Relaxed structures from a DFT study of Mo on Al's site paired with one Al vacancy in Al8Mo3 (C2/m)

They can include metastable forms and reference structures, such as a clean host or a free molecule. Learned potentials proposed many of the starting structures, and made any amorphous part.

A periodic cell (Al70Mo28), relaxed in r2SCAN:
98
Lattice="0 10.8969 0 7.2788 0 9.8477 6.4837 -5.4485 -9.8477" pbc="T T T"
Mo 6.484 1.813 -9.842
Al 5.811 -3.627 -8.074
Al 5.808 -0.006 -8.068
Al 5.792 3.632 -8.079
Al 7.696 -1.828 -7.08
Al 7.686 1.808 -7.102
Al 7.682 5.468 -7.127
Mo 4.961 -1.819 -6.486
Mo 4.975 1.817 -6.491
Mo 4.966 5.448 -6.494
Al 6.814 -3.643 -5.331
Al 6.819 -0.008 -5.329
Al 6.821 3.65 -5.336
Al 8.818 -1.86 -4.505
Al 4.237 -0.008 -4.516
Al 8.811 1.821 -4.481
Al 4.239 3.635 -4.521
Al 8.824 5.481 -4.512
Al 4.236 7.267 -4.51
Mo 6.089 -1.818 -3.357
Mo 10.681 0.006 -3.364
Mo 6.099 1.818 -3.384
Mo 10.683 3.626 -3.374
Mo 6.094 5.444 -3.367
Mo 10.69 -3.635 -3.339
Al 7.977 -3.635 -2.712
Al 3.397 -1.813 -2.714
Al 7.985 -0.012 -2.742
Al 3.395 1.814 -2.742
Al 7.984 3.641 -2.743
Al 3.403 5.445 -2.73
Al 9.886 -1.816 -1.761
Al 5.288 0.015 -1.777
Al 9.875 1.817 -1.77
Al 5.295 3.618 -1.765
Al 9.882 5.443 -1.767
Al 5.289 7.259 -1.771
Al 11.856 -3.631 -0.881
Al 7.251 -1.8 -0.888
Al 2.675 0.019 -0.872
Al 11.852 -0.002 -0.884
Al 7.255 1.815 -0.904
Al 2.715 3.625 -0.89
Al 11.851 3.631 -0.884
Al 7.253 5.43 -0.895
Al 2.697 7.249 -0.85
Mo 4.616 5.444 -0.053
Mo 4.601 -1.791 -0.022
Mo 9.18 0.002 -0.004
Mo 4.598 1.798 -0.042
Mo 0.02 3.641 0.007
Mo 9.184 3.627 -0.011
Mo 9.17 7.264 -0.001
Mo 0.006 10.893 0.005
Al 11.098 -1.815 0.893
Al 6.489 0.02 0.879
Al 11.095 1.812 0.889
Al 1.999 1.893 0.921
Al 6.438 3.614 0.852
Al 1.996 5.379 0.928
Al 11.097 5.449 0.887
Al 6.494 7.258 0.865
Al 1.951 9.071 0.901
Al 8.441 1.82 1.75
Al 8.449 5.438 1.744
Al 8.464 -1.814 1.762
Al 3.877 0.048 1.761
Mo 3.912 7.182 1.83
Al 10.355 0.003 2.726
Al 5.698 1.879 2.672
Al 10.354 3.631 2.718
Al 5.725 5.359 2.687
Al 10.352 7.26 2.726
Al 5.768 9.099 2.712
Mo 7.649 0.001 3.349
Mo 7.643 3.636 3.336
Mo 7.648 7.258 3.343
Mo 3.059 1.817 3.4
Mo 3.057 5.451 3.446
Mo 3.075 9.082 3.398
Al 9.505 -1.821 4.507
Al 4.928 0.037 4.503
Al 9.5 1.816 4.503
Al 4.877 3.601 4.506
Al 9.506 5.451 4.507
Al 4.935 7.255 4.535
Al 6.929 1.817 5.322
Al 6.929 5.446 5.322
Al 6.932 9.082 5.331
Mo 8.781 -0.002 6.486
Mo 8.779 3.635 6.474
Mo 8.79 7.263 6.492
Al 6.099 0.001 7.122
Al 6.094 3.632 7.111
Al 6.106 7.262 7.125
Al 8.006 1.821 8.095
Al 8.011 5.445 8.097
Al 8.003 9.079 8.098

A periodic cell (Al70Mo28), relaxed in r2SCAN:
98
Lattice="0 10.8969 0 7.2788 0 9.8477 6.4837 -5.4485 -9.8477" pbc="T T T"
Al 5.771 -3.638 -8.097
Al 5.918 3.599 -8.094
Al 5.821 0.021 -8.04
Al 7.705 5.363 -7.291
Al 7.669 -1.844 -7.169
Mo 7.76 1.836 -6.825
Mo 4.961 -1.83 -6.5
Mo 4.933 1.838 -6.472
Mo 4.949 5.447 -6.512
Al 6.835 -3.691 -5.393
Al 6.775 -0.119 -5.321
Al 6.762 3.792 -5.328
Al 8.849 -1.868 -4.525
Al 4.202 -0.015 -4.529
Al 4.19 3.663 -4.504
Al 8.86 5.489 -4.51
Al 4.249 7.257 -4.518
Al 8.883 1.811 -4.406
Mo 6.132 1.82 -3.456
Mo 10.689 -3.629 -3.366
Mo 6.108 -1.826 -3.383
Mo 10.685 -0.002 -3.395
Mo 10.679 3.626 -3.379
Mo 6.097 5.455 -3.362
Al 7.99 -3.634 -2.72
Al 3.401 -1.821 -2.724
Al 7.994 -0.034 -2.723
Al 3.376 1.779 -2.681
Al 7.989 3.663 -2.715
Al 3.384 5.498 -2.676
Al 9.902 -1.819 -1.764
Al 5.281 0.008 -1.816
Al 9.906 1.813 -1.755
Al 5.279 3.623 -1.797
Al 9.903 5.451 -1.761
Al 5.271 7.266 -1.782
Al 11.854 -3.632 -0.884
Al 7.261 -1.824 -0.894
Al 11.861 0.005 -0.88
Al 7.255 1.813 -0.909
Al 11.855 3.624 -0.874
Al 2.676 3.651 -0.87
Al 7.251 5.458 -0.884
Al 2.622 -0.178 -0.771
Al 2.627 7.435 -0.787
Mo 13.708 -5.411 -0.026
Mo 9.178 -3.631 -0.011
Mo 4.686 -1.808 -0.043
Mo 9.176 0 -0.022
Mo 4.594 1.806 -0.014
Mo 13.726 1.772 0
Mo 0.005 3.64 0.007
Mo 9.161 3.629 -0.022
Mo 4.598 5.454 -0.001
Al 1.922 1.789 0.842
Al 11.096 -1.807 0.882
Al 6.508 -0.005 0.87
Al 11.091 1.819 0.892
Al 6.499 3.627 0.874
Al 11.098 5.433 0.875
Al 1.908 5.524 0.888
Al 6.498 7.272 0.882
Al 3.832 -0.076 1.716
Al 3.869 3.626 1.739
Al 3.776 7.357 1.688
Al 8.467 -1.817 1.757
Al 8.474 1.815 1.761
Al 8.471 5.448 1.758
Al 10.351 -0.009 2.726
Al 5.769 1.798 2.694
Al 10.35 3.645 2.72
Al 5.777 5.464 2.703
Al 10.357 7.259 2.712
Al 5.779 9.079 2.699
Mo 3.082 1.796 3.327
Mo 7.666 -0.001 3.352
Mo 7.654 3.631 3.351
Mo 3.084 5.479 3.368
Mo 7.663 7.263 3.357
Mo 3.089 9.055 3.458
Al 9.511 -1.832 4.511
Al 4.962 0.012 4.504
Al 9.512 1.819 4.507
Al 4.968 3.597 4.5
Al 9.512 5.463 4.514
Al 4.997 7.279 4.521
Al 6.954 1.805 5.337
Al 6.949 5.448 5.337
Al 6.953 9.09 5.343
Mo 8.79 -0.013 6.494
Mo 8.803 3.637 6.498
Mo 8.783 7.277 6.497
Al 6.098 0.003 7.135
Al 6.109 3.631 7.116
Al 6.1 7.262 7.13
Al 8.008 1.813 8.092
Al 8.011 5.458 8.099
Al 7.957 9.079 8.125

A periodic cell (Al70Mo28), relaxed in r2SCAN:
98
Lattice="0 10.8969 0 7.2788 0 9.8477 6.4837 -5.4485 -9.8477" pbc="T T T"
Al 5.794 -3.637 -8.078
Al 5.807 0.001 -8.079
Al 5.795 3.641 -8.143
Al 7.695 1.924 -7.212
Al 7.682 5.356 -7.182
Al 7.696 -1.827 -7.145
Mo 4.98 -1.816 -6.494
Mo 4.98 1.827 -6.503
Mo 4.962 5.439 -6.494
Al 6.821 -3.657 -5.377
Al 6.837 0.017 -5.375
Al 6.793 3.63 -5.345
Al 8.829 -1.843 -4.526
Al 4.251 0.008 -4.527
Al 8.8 1.732 -4.454
Al 4.222 3.634 -4.493
Al 8.812 5.557 -4.467
Al 4.245 7.255 -4.517
Mo 10.689 -3.622 -3.361
Mo 6.113 -1.817 -3.404
Mo 10.683 -0.009 -3.369
Mo 6.098 1.816 -3.378
Mo 10.686 3.623 -3.386
Mo 6.094 5.446 -3.374
Al 7.982 3.638 -2.765
Al 7.977 -3.614 -2.706
Al 3.406 -1.814 -2.729
Al 7.982 -0.027 -2.721
Al 3.38 1.776 -2.687
Al 3.386 5.483 -2.668
Al 9.895 -1.816 -1.759
Al 5.29 0.01 -1.811
Al 9.884 1.812 -1.77
Al 5.272 3.624 -1.767
Al 9.896 5.449 -1.769
Al 5.281 7.259 -1.812
Al 11.86 -3.631 -0.884
Al 7.272 -1.811 -0.9
Al 11.862 -0.003 -0.879
Al 7.254 1.815 -0.898
Al 2.68 3.625 -0.857
Al 11.839 3.633 -0.89
Al 7.251 5.438 -0.896
Al 2.639 -0.151 -0.801
Al 2.652 7.446 -0.745
Mo 4.712 -1.815 -0.124
Mo 13.72 -5.417 -0.022
Mo 9.179 -3.634 -0.01
Mo 9.188 0.003 -0.009
Mo 4.586 1.779 0.011
Mo 13.717 1.784 -0.02
Mo 0.013 3.631 0.004
Mo 9.164 3.629 -0.012
Mo 4.598 5.457 -0.01
Al 11.106 -1.816 0.887
Al 6.493 -0.01 0.866
Al 1.933 1.757 0.875
Al 11.094 1.813 0.878
Al 6.487 3.625 0.877
Al 11.093 5.45 0.879
Al 1.968 5.506 0.89
Al 6.49 7.28 0.864
Al 3.745 -0.265 1.729
Al 8.48 -1.817 1.755
Al 8.46 1.815 1.757
Al 3.875 3.624 1.758
Al 8.463 5.447 1.752
Mo 3.825 7.565 1.845
Al 10.369 0.005 2.723
Al 5.748 1.78 2.684
Al 10.358 3.631 2.721
Al 5.744 5.477 2.678
Al 10.364 7.26 2.726
Al 5.822 9.096 2.765
Mo 3.088 1.765 3.337
Mo 7.649 3.636 3.348
Mo 7.664 -0.006 3.351
Mo 3.081 5.48 3.376
Mo 7.678 7.262 3.35
Mo 3.052 9.058 3.672
Al 9.526 -1.821 4.514
Al 4.928 0.055 4.529
Al 9.514 1.818 4.513
Al 4.943 3.623 4.489
Al 9.519 5.451 4.517
Al 4.94 7.217 4.553
Al 6.945 1.823 5.333
Al 6.951 5.442 5.334
Al 6.96 9.072 5.352
Mo 8.776 -0.012 6.479
Mo 8.799 3.632 6.495
Mo 8.788 7.275 6.496
Al 6.095 0.008 7.135
Al 6.108 3.636 7.123
Al 6.106 7.246 7.144
Al 8.014 1.809 8.094
Al 8.031 5.455 8.109
Al 7.968 9.082 8.12

A periodic cell (Al70Mo28), relaxed in r2SCAN:
98
Lattice="0 10.8969 0 7.2788 0 9.8477 6.4837 -5.4485 -9.8477" pbc="T T T"
Al 5.789 -3.629 -8.085
Al 5.779 -0.001 -8.075
Al 5.79 3.631 -8.084
Al 7.663 -1.811 -7.096
Al 7.655 1.821 -7.085
Al 7.688 5.455 -7.139
Mo 4.956 -1.822 -6.492
Mo 4.969 1.817 -6.488
Mo 4.974 5.451 -6.5
Al 6.803 -3.639 -5.341
Al 6.794 -0.005 -5.322
Al 6.812 3.655 -5.338
Al 8.817 -1.889 -4.47
Al 4.223 -0.005 -4.518
Al 8.803 1.867 -4.451
Al 4.237 3.63 -4.521
Al 8.833 5.474 -4.52
Al 4.225 7.267 -4.526
Mo 10.689 -3.633 -3.365
Mo 6.087 -1.814 -3.364
Mo 10.678 -0.013 -3.377
Mo 6.094 1.814 -3.368
Mo 10.683 3.627 -3.381
Mo 6.103 5.446 -3.392
Al 7.974 -3.643 -2.715
Al 3.395 -1.81 -2.73
Al 7.971 -0.006 -2.726
Al 3.387 1.81 -2.736
Al 7.983 3.645 -2.73
Al 3.395 5.449 -2.742
Al 9.88 -1.824 -1.761
Al 5.289 0.012 -1.752
Al 9.875 1.813 -1.772
Al 5.292 3.616 -1.803
Al 9.886 5.444 -1.774
Al 5.298 7.274 -1.806
Al 11.852 -3.637 -0.886
Al 7.242 -1.829 -0.872
Al 2.675 -0.001 -0.863
Al 11.841 -0.003 -0.891
Al 7.242 1.858 -0.861
Al 2.689 3.647 -0.899
Al 11.849 3.628 -0.89
Al 7.26 5.424 -0.913
Al 2.702 7.254 -0.883
Mo 4.616 5.447 -0.158
Mo 4.6 -1.817 -0.02
Mo 0.007 -0.003 0.002
Mo 9.17 -0.004 -0.002
Mo 4.579 1.851 0.017
Mo 0.01 3.646 0.007
Mo 9.193 3.629 -0.012
Mo 0.002 7.258 0
Mo 9.172 7.251 -0.007
Al 11.086 -1.82 0.888
Al 6.489 0.01 0.878
Al 11.09 1.813 0.886
Al 1.954 1.863 0.899
Al 11.092 5.444 0.887
Al 1.938 5.458 0.904
Al 6.485 7.163 0.878
Al 1.979 9.024 0.911
Al 6.484 3.748 0.954
Al 8.45 -1.836 1.764
Al 3.888 0.006 1.771
Al 8.457 1.817 1.756
Al 3.981 3.869 1.848
Al 8.455 5.429 1.792
Mo 4.004 7.021 1.918
Al 10.348 -0.006 2.726
Al 5.771 1.867 2.701
Al 10.355 3.624 2.725
Al 10.341 7.261 2.723
Al 5.757 9.056 2.686
Mo 7.638 -0.008 3.346
Mo 7.614 7.258 3.346
Mo 3.09 1.862 3.351
Mo 7.708 3.594 3.377
Mo 3.086 9.045 3.387
Mo 2.954 5.485 3.58
Al 9.479 -1.828 4.491
Al 4.935 0.017 4.493
Al 9.494 1.817 4.492
Al 4.963 3.693 4.479
Al 9.496 5.446 4.49
Al 4.968 7.185 4.516
Al 6.927 1.813 5.327
Al 6.954 5.422 5.283
Al 6.913 9.078 5.321
Mo 8.78 -0.007 6.488
Mo 8.782 3.629 6.481
Mo 8.783 7.267 6.471
Al 6.099 -0.003 7.114
Al 6.094 3.628 7.117
Al 6.098 7.255 7.107
Al 7.998 1.818 8.091
Al 7.99 5.451 8.069
Al 8.001 9.072 8.092

A periodic cell (Al70Mo28), relaxed in r2SCAN:
98
Lattice="0 10.8969 0 7.2788 0 9.8477 6.4837 -5.4485 -9.8477" pbc="T T T"
Mo 6.485 -1.812 -9.83
Al 5.786 -3.657 -8.085
Al 5.855 0.023 -8.031
Al 5.77 3.599 -8.043
Al 7.659 -1.851 -7.146
Al 7.609 5.292 -6.947
Mo 7.687 1.976 -6.766
Mo 4.956 -1.835 -6.508
Mo 4.921 1.742 -6.458
Mo 4.945 5.471 -6.504
Al 6.813 -3.644 -5.341
Al 6.763 -0.089 -5.326
Al 4.379 3.663 -4.557
Al 8.841 -1.847 -4.516
Al 4.2 -0.051 -4.52
Al 8.845 5.481 -4.501
Al 4.241 7.271 -4.516
Al 8.86 1.847 -4.417
Mo 6.123 1.796 -3.456
Mo 10.694 -3.627 -3.36
Mo 6.101 -1.815 -3.37
Mo 10.679 0.008 -3.389
Mo 10.684 3.638 -3.4
Mo 6.091 5.507 -3.349
Al 3.401 1.841 -2.758
Al 7.938 3.68 -2.77
Al 7.989 -3.625 -2.721
Al 3.401 -1.822 -2.725
Al 7.986 -0.024 -2.73
Al 3.407 5.432 -2.744
Al 9.892 -1.814 -1.768
Al 5.293 0.022 -1.807
Al 9.882 1.829 -1.773
Al 5.299 3.631 -1.833
Al 9.886 5.451 -1.769
Al 5.286 7.271 -1.772
Al 11.845 -3.636 -0.881
Al 7.254 -1.814 -0.891
Al 2.674 -0.009 -0.885
Al 11.85 0.009 -0.885
Al 7.25 1.827 -0.924
Al 2.666 3.639 -0.858
Al 11.841 3.627 -0.887
Al 7.247 5.457 -0.9
Al 2.677 7.267 -0.901
Mo 9.173 -3.629 -0.012
Mo 4.599 -1.806 -0.015
Mo 9.169 0.005 -0.026
Mo 4.586 1.824 -0.013
Mo 13.754 1.827 -0.002
Mo 9.164 3.633 -0.027
Mo 13.75 5.434 -0.012
Mo 4.585 5.451 -0.004
Al 11.1 -1.809 0.882
Al 6.508 0.016 0.869
Al 1.905 1.754 0.916
Al 11.08 1.804 0.897
Al 6.499 3.634 0.865
Al 11.096 5.435 0.891
Al 1.895 5.539 0.929
Al 6.506 7.264 0.879
Al 1.899 9.05 0.921
Al 3.868 7.277 1.74
Al 8.477 -1.814 1.757
Al 3.877 0.004 1.753
Al 8.486 1.825 1.764
Al 3.858 3.641 1.76
Al 8.483 5.442 1.758
Al 10.343 -0.02 2.726
Al 5.777 1.828 2.704
Al 10.376 3.629 2.748
Al 5.779 5.447 2.708
Al 10.359 7.258 2.714
Al 5.808 9.089 2.713
Mo 7.665 0.007 3.347
Mo 7.654 3.638 3.348
Mo 7.66 7.26 3.349
Mo 3.084 1.816 3.357
Mo 3.029 5.514 3.381
Mo 3.176 9.059 3.397
Al 9.509 -1.839 4.505
Al 4.967 0.036 4.502
Al 9.526 1.827 4.51
Al 4.95 3.615 4.509
Al 9.531 5.439 4.513
Al 5 7.252 4.519
Al 6.957 1.82 5.335
Al 6.954 5.441 5.334
Al 6.954 9.091 5.336
Mo 8.798 -0.003 6.491
Mo 8.782 3.635 6.5
Mo 8.79 7.262 6.491
Al 6.103 0.005 7.123
Al 6.103 3.631 7.119
Al 6.097 7.265 7.115
Al 7.995 1.815 8.096
Al 7.994 5.451 8.098
Al 7.985 9.079 8.082

A periodic cell (Al70Mo28), relaxed in r2SCAN:
98
Lattice="0 10.8969 0 7.2788 0 9.8477 6.4837 -5.4485 -9.8477" pbc="T T T"
Al 5.777 -3.63 -8.08
Al 5.775 -0.003 -8.082
Al 5.776 3.628 -8.083
Al 7.67 -1.822 -7.109
Al 7.672 1.811 -7.107
Al 7.676 5.45 -7.128
Mo 4.968 -1.813 -6.487
Mo 4.973 1.804 -6.478
Mo 4.974 5.447 -6.499
Al 6.822 -3.64 -5.325
Al 6.836 -0.021 -5.328
Al 6.842 3.651 -5.346
Al 8.83 -1.826 -4.5
Al 4.232 -0.019 -4.504
Al 8.839 1.776 -4.535
Al 4.291 3.643 -4.501
Al 8.856 5.498 -4.547
Al 4.249 7.241 -4.498
Mo 10.692 -3.63 -3.361
Mo 6.09 -1.837 -3.361
Mo 10.687 0.004 -3.356
Mo 6.182 1.826 -3.366
Mo 10.71 3.642 -3.376
Mo 6.109 5.428 -3.412
Al 8.037 3.691 -2.874
Al 7.971 -3.671 -2.718
Al 3.407 -1.833 -2.718
Al 7.967 0.001 -2.696
Al 3.455 1.866 -2.7
Al 3.461 5.385 -2.684
Al 9.863 -1.815 -1.771
Al 5.278 0.017 -1.779
Al 9.727 1.843 -1.825
Al 9.884 5.448 -1.77
Al 5.293 7.192 -1.771
Mo 7.016 2.062 -1.001
Al 11.844 -3.629 -0.886
Al 7.226 -1.851 -0.894
Al 2.678 0 -0.894
Al 11.822 0.021 -0.894
Al 2.734 3.631 -0.872
Al 11.836 3.616 -0.896
Al 7.162 5.3 -0.941
Al 2.681 7.247 -0.887
Mo 13.752 -1.817 0.006
Mo 9.133 0.024 -0.035
Mo 4.606 1.803 0.046
Mo 13.756 1.812 0.005
Mo 9.175 3.652 0.005
Mo 4.57 5.454 0.038
Mo 9.171 7.254 -0.004
Mo 4.585 9.067 -0.009
Mo 0.001 10.895 0.001
Al 6.507 0.033 0.838
Al 11.082 -1.809 0.88
Al 1.916 1.816 0.89
Al 11.076 1.826 0.892
Al 1.918 5.443 0.893
Al 11.095 5.44 0.885
Al 6.508 7.212 0.868
Al 1.922 9.074 0.885
Al 6.466 3.688 0.991
Al 8.452 -1.809 1.742
Al 8.369 1.835 1.701
Al 3.896 -0.006 1.77
Al 3.862 3.641 1.76
Al 8.48 5.449 1.785
Al 3.885 7.253 1.763
Al 10.342 0.01 2.727
Al 10.365 7.269 2.727
Al 5.788 9.079 2.698
Al 5.779 1.81 2.758
Al 10.362 3.621 2.752
Al 5.77 5.468 2.772
Mo 7.667 0.004 3.357
Mo 3.081 1.819 3.36
Mo 7.673 3.639 3.393
Mo 3.077 5.441 3.375
Mo 7.672 7.271 3.361
Mo 3.087 9.081 3.354
Al 9.518 -1.821 4.51
Al 4.947 -0.014 4.513
Al 9.525 1.811 4.528
Al 4.928 3.637 4.526
Al 9.529 5.452 4.53
Al 4.936 7.284 4.519
Al 6.953 1.816 5.349
Al 6.952 9.083 5.34
Al 6.952 5.454 5.352
Mo 8.8 0 6.492
Mo 8.806 3.63 6.505
Mo 8.796 7.254 6.49
Al 6.104 0.005 7.127
Al 6.097 3.636 7.132
Al 6.087 7.261 7.121
Al 8.014 1.82 8.099
Al 8.003 5.441 8.095
Al 7.987 9.074 8.081

A periodic cell (Al70Mo28), relaxed in r2SCAN:
98
Lattice="0 10.8969 0 7.2788 0 9.8477 6.4837 -5.4485 -9.8477" pbc="T T T"
Al 5.78 -3.634 -8.079
Al 5.779 0.009 -8.074
Al 5.779 3.631 -8.075
Al 7.679 -1.82 -7.123
Al 7.676 1.821 -7.094
Al 7.674 5.451 -7.116
Mo 4.976 -1.811 -6.494
Mo 4.976 5.441 -6.484
Mo 4.978 1.823 -6.445
Al 6.822 -3.646 -5.341
Al 6.847 -0.009 -5.337
Al 6.849 3.659 -5.319
Al 8.848 -1.846 -4.51
Al 4.235 -0.03 -4.511
Al 8.836 1.771 -4.486
Al 4.236 3.673 -4.501
Al 8.825 5.528 -4.476
Al 4.242 7.257 -4.511
Mo 6.046 -1.826 -3.499
Mo 10.696 -3.618 -3.36
Mo 10.7 -0.023 -3.364
Mo 10.694 3.644 -3.375
Mo 6.092 5.476 -3.352
Mo 6.183 1.788 -3.298
Al 3.39 -1.82 -2.722
Al 3.398 1.797 -2.727
Al 8.009 3.673 -2.746
Al 3.407 5.472 -2.707
Al 7.946 -3.489 -2.598
Al 7.968 -0.176 -2.645
Al 9.819 1.815 -1.833
Al 5.291 3.641 -1.754
Al 9.871 5.464 -1.782
Al 9.883 -1.825 -1.714
Al 5.367 -0.122 -1.717
Al 5.342 7.361 -1.741
Al 11.849 -3.635 -0.881
Al 2.666 -0.013 -0.888
Al 11.847 0.02 -0.891
Mo 7.233 1.767 -0.911
Al 2.673 3.637 -0.885
Al 11.837 3.624 -0.898
Al 7.24 5.487 -0.882
Al 2.663 7.275 -0.886
Mo 9.184 0.053 -0.015
Mo 4.58 1.796 0.018
Mo 13.753 1.818 0.008
Mo 0.007 3.638 0.003
Mo 9.154 3.63 -0.024
Mo 13.754 5.445 0.003
Mo 4.581 5.474 -0.008
Mo 9.227 7.236 0.02
Mo 4.479 9.071 0.033
Al 6.524 -0.178 0.78
Al 6.556 7.445 0.763
Al 11.107 -1.806 0.885
Al 1.922 1.811 0.88
Al 11.095 1.819 0.894
Al 6.492 3.64 0.875
Al 11.091 5.444 0.885
Al 1.92 5.459 0.89
Al 1.909 9.078 0.898
Al 8.502 -1.814 1.734
Al 8.404 1.814 1.734
Al 3.886 -0.012 1.788
Al 3.894 3.641 1.762
Al 8.447 5.456 1.752
Al 3.898 7.269 1.789
Al 10.36 0.011 2.738
Al 5.798 1.778 2.696
Al 10.35 3.633 2.743
Al 5.797 5.495 2.67
Al 10.37 7.261 2.711
Al 5.777 9.077 2.726
Mo 7.671 -0.014 3.358
Mo 3.082 1.819 3.352
Mo 7.657 3.638 3.358
Mo 3.081 5.444 3.363
Mo 7.675 7.277 3.351
Mo 3.067 9.083 3.387
Al 9.499 -1.831 4.503
Al 4.923 0.005 4.511
Al 9.514 1.818 4.519
Al 4.948 3.64 4.485
Al 9.508 5.467 4.51
Al 4.93 7.254 4.511
Al 6.938 1.817 5.329
Al 6.937 5.449 5.326
Al 6.934 9.083 5.33
Mo 8.784 0.002 6.481
Mo 8.799 3.634 6.489
Mo 8.776 7.263 6.482
Al 6.093 0.008 7.117
Al 6.098 3.631 7.12
Al 6.085 7.262 7.106
Al 7.987 1.816 8.085
Al 7.983 5.452 8.082
Al 7.976 9.081 8.077

A periodic cell (Al70Mo28), relaxed in r2SCAN:
98
Lattice="0 10.8969 0 7.2788 0 9.8477 6.4837 -5.4485 -9.8477" pbc="T T T"
Mo 6.479 -1.825 -9.831
Mo 6.49 5.441 -9.829
Al 5.775 -3.64 -8.073
Al 5.787 -0.008 -8.061
Al 5.793 3.626 -8.052
Al 7.678 -1.837 -7.106
Al 7.685 1.817 -7.062
Al 7.68 5.452 -7.105
Mo 4.973 -1.828 -6.476
Mo 4.977 5.451 -6.466
Mo 4.978 1.807 -6.444
Al 6.83 -3.648 -5.306
Al 6.84 -0.061 -5.327
Al 6.793 3.678 -5.306
Al 8.828 -1.822 -4.464
Al 4.204 -0.066 -4.515
Al 4.198 3.667 -4.508
Al 4.238 7.263 -4.49
Al 8.801 1.953 -4.369
Al 8.78 5.342 -4.435
Mo 6.004 1.785 -3.512
Mo 10.713 -0.019 -3.379
Mo 10.736 3.6 -3.382
Mo 10.668 -3.67 -3.349
Mo 6.09 -1.807 -3.34
Mo 6.082 5.41 -3.348
Al 7.967 -3.662 -2.709
Al 3.402 -1.817 -2.695
Al 3.358 1.794 -2.737
Al 3.384 5.456 -2.711
Al 7.987 0.073 -2.635
Al 9.875 -1.833 -1.776
Al 5.192 3.604 -1.792
Al 9.759 5.349 -1.811
Al 5.293 7.242 -1.761
Al 5.366 0.073 -1.737
Al 9.987 1.803 -1.729
Mo 7.576 2.656 -1.7
Al 11.823 -3.667 -0.891
Al 7.255 -1.819 -0.875
Al 2.675 0 -0.874
Al 11.854 -0.023 -0.88
Al 2.643 3.626 -0.871
Al 11.864 3.642 -0.865
Al 7.234 5.33 -0.926
Al 2.671 7.26 -0.867
Mo 4.595 -1.809 -0.004
Mo 9.208 -0.017 -0.017
Mo 4.522 1.827 0.017
Mo 4.553 5.448 0.02
Mo 9.174 7.235 -0.01
Mo 0.017 7.257 0.022
Mo 9.264 3.652 0.103
Al 6.562 0.169 0.75
Al 6.519 3.493 0.783
Al 11.09 -1.831 0.88
Al 1.916 1.808 0.898
Al 11.126 1.808 0.904
Al 1.92 5.45 0.914
Al 11.105 5.449 0.908
Al 6.503 7.229 0.858
Al 1.928 9.076 0.905
Al 8.45 -1.814 1.734
Al 8.503 1.809 1.748
Al 3.896 -0.001 1.779
Al 3.887 3.63 1.796
Al 8.44 5.45 1.769
Al 3.891 7.265 1.795
Al 10.36 -0.022 2.718
Al 5.775 1.805 2.723
Al 10.375 3.635 2.737
Al 5.789 5.41 2.696
Al 10.355 7.264 2.737
Al 5.8 9.115 2.668
Mo 7.667 0.006 3.345
Mo 3.07 1.806 3.387
Mo 7.663 3.615 3.353
Mo 3.071 5.451 3.415
Mo 7.656 7.264 3.353
Mo 3.075 9.081 3.408
Al 9.492 -1.828 4.513
Al 4.913 -0.006 4.52
Al 9.493 1.804 4.505
Al 4.923 3.601 4.519
Al 9.497 5.457 4.517
Al 4.927 7.256 4.497
Al 6.929 1.799 5.332
Al 6.929 5.434 5.332
Al 6.921 9.075 5.328
Mo 8.778 -0.012 6.486
Mo 8.771 3.627 6.488
Mo 8.784 7.259 6.497
Al 6.082 -0.019 7.114
Al 6.081 3.609 7.119
Al 6.107 7.257 7.122
Al 7.964 1.803 8.084
Al 7.975 5.44 8.089
Al 7.984 9.076 8.093
